Relaxed structures: Im-3m Na(100) on I4/mmm Sr3Ti2O7(001)

4 cells of Na(100) on 5 of Sr3Ti2O7(001), with [010] along [2-10]; the film is strained by +4.1% and +4.1% in the plane and −4.8% along its normal. The learned potential PET-MAD placed the film on the substrate, for up to three pairs of terminations. DFT then relaxed up to 6 Å on each side of the interface, with the rest of the substrate held and the rest of the film rigid, and the same atoms of each slab alone.

The interface (Na24O70Sr30Ti20), relaxed in r2SCAN+rVV10:
144
Lattice="3.896 7.7921 0 -7.7921 3.896 0 0 0 43.2" pbc="T T F"
O -3.9 3.893 6.592
O -0.004 3.893 6.592
O -3.9 7.789 6.592
O -0.004 7.789 6.592
O 3.892 7.789 6.592
Sr -1.94 1.952 6.793
Sr -5.836 5.848 6.793
Sr -1.94 5.848 6.793
Sr 1.956 5.848 6.793
Sr -1.94 9.744 6.793
O -0.001 1.946 8.541
Ti -7.787 3.898 8.501
O -5.845 3.894 8.541
Ti -3.891 3.898 8.501
O -1.949 3.894 8.541
Ti 0.005 3.898 8.501
O 1.947 3.894 8.541
O -3.897 5.842 8.541
O -0.001 5.842 8.541
Ti -3.891 7.794 8.501
O -1.949 7.79 8.541
Ti 0.005 7.794 8.501
O 1.947 7.79 8.541
O -3.897 9.738 8.541
O -0.001 9.738 8.541
Sr -1.943 1.949 10.523
O -3.898 3.894 10.509
O -0.002 3.894 10.509
Sr -5.839 5.845 10.523
Sr -1.943 5.845 10.523
Sr 1.953 5.845 10.523
O -3.898 7.79 10.509
O -0.002 7.79 10.509
O 3.894 7.79 10.509
Sr -1.943 9.741 10.523
O -3.896 1.948 12.449
O 0 1.948 12.449
O -5.844 3.896 12.449
O -1.948 3.896 12.449
O 1.948 3.896 12.449
O -3.896 5.844 12.449
O 0 5.844 12.449
O -1.948 7.792 12.449
O 1.948 7.792 12.449
O -3.896 9.74 12.449
Ti 0 0 12.478
Ti -3.896 3.896 12.478
Ti 0 3.896 12.478
Ti -3.896 7.792 12.478
Ti 0 7.792 12.478
Sr -1.948 1.948 14.246
Sr -5.844 5.844 14.246
Sr -1.948 5.844 14.246
Sr 1.948 5.844 14.246
Sr -1.948 9.74 14.246
O 0 0 14.435
O -3.896 3.896 14.435
O 0 3.896 14.435
O -3.896 7.792 14.435
O 0 7.792 14.435
O -1.948 1.948 16.721
O -5.844 5.844 16.721
O -1.948 5.844 16.721
O 1.948 5.844 16.721
O -1.948 9.74 16.721
Sr 0 0 16.91
Sr -3.896 3.896 16.91
Sr 0 3.896 16.91
Sr -3.896 7.792 16.91
Sr 0 7.792 16.91
O -3.896 1.948 18.707
Ti -1.948 1.948 18.678
O 0 1.948 18.707
O -5.844 3.896 18.707
O -1.948 3.896 18.707
O 1.948 3.896 18.707
Ti -5.844 5.844 18.678
O -3.896 5.844 18.707
Ti -1.948 5.844 18.678
O 0 5.844 18.707
Ti 1.948 5.844 18.678
O -1.948 7.792 18.707
O 1.948 7.792 18.707
O -3.896 9.74 18.707
Ti -1.948 9.74 18.678
Sr -3.896 3.896 20.638
Sr -0.001 3.897 20.638
Sr -3.895 7.792 20.64
Sr -0.001 7.792 20.641
Sr 3.895 7.792 20.64
O -1.949 1.943 20.652
O -5.844 5.844 20.65
O -1.947 5.849 20.653
O 1.948 5.847 20.654
O -1.948 9.735 20.654
Ti -1.949 1.948 22.638
O 0 1.947 22.602
O -5.844 3.895 22.601
O -1.949 3.896 22.595
O 1.947 3.895 22.605
Ti -5.846 5.843 22.634
O -3.897 5.844 22.607
Ti -1.949 5.844 22.64
O -0.001 5.845 22.61
Ti 1.947 5.844 22.64
O -1.949 7.791 22.62
O 1.948 7.792 22.618
O -3.897 9.739 22.609
Ti -1.95 9.74 22.64
O 0 9.738 22.611
Sr -3.897 3.896 24.354
Sr -0.002 3.897 24.355
Sr -3.898 7.79 24.369
Sr -0.001 7.792 24.375
Sr 3.894 7.792 24.366
O -1.941 1.968 24.573
O -5.847 5.838 24.567
O -1.952 5.824 24.575
O 1.947 5.834 24.574
O -1.948 9.751 24.575
Na -1.917 2.017 26.899
Na -5.856 5.82 26.864
Na -1.974 5.793 26.919
Na 1.93 5.827 26.89
Na -1.937 9.75 26.898
Na 0.072 7.85 29.062
Na -4.166 7.68 29.234
Na -7.567 3.941 29.32
Na -0.117 3.766 29.83
Na -3.877 4.002 30.07
Na 1.93 6.408 31.548
Na -1.997 8.753 31.566
Na -2.957 1.733 33.39
Na -6.853 3.681 33.39
Na -1.009 5.629 33.39
Na -4.905 7.577 33.39
Na -0.047 2.692 35.371
Na -3.943 4.64 35.371
Na 1.901 6.588 35.371
Na -1.995 8.536 35.371
Na -2.969 1.722 37.361
Na -6.865 3.67 37.361
Na -1.021 5.618 37.361
Na -4.917 7.566 37.361

The strained slab of Im-3m Na(100) alone (Na24), relaxed in r2SCAN+rVV10:
24
Lattice="3.896 7.7921 0 -7.7921 3.896 0 0 0 23.04" pbc="T T F"
Na -0.05 2.67 6.082
Na -3.95 4.62 6.084
Na 1.896 6.569 6.084
Na -2 8.519 6.087
Na -2.972 1.7 8.165
Na -6.873 3.647 8.168
Na -1.029 5.591 8.162
Na -4.924 7.542 8.166
Na -0.054 2.672 10.302
Na -3.95 4.619 10.3
Na 1.891 6.565 10.299
Na -2.001 8.513 10.297
Na -2.976 1.696 12.507
Na -6.872 3.644 12.507
Na -1.028 5.592 12.507
Na -4.924 7.54 12.507
Na -0.066 2.655 14.488
Na -3.962 4.603 14.488
Na 1.882 6.551 14.488
Na -2.014 8.499 14.488
Na -2.988 1.686 16.478
Na -6.884 3.634 16.478
Na -1.04 5.581 16.478
Na -4.936 7.529 16.478
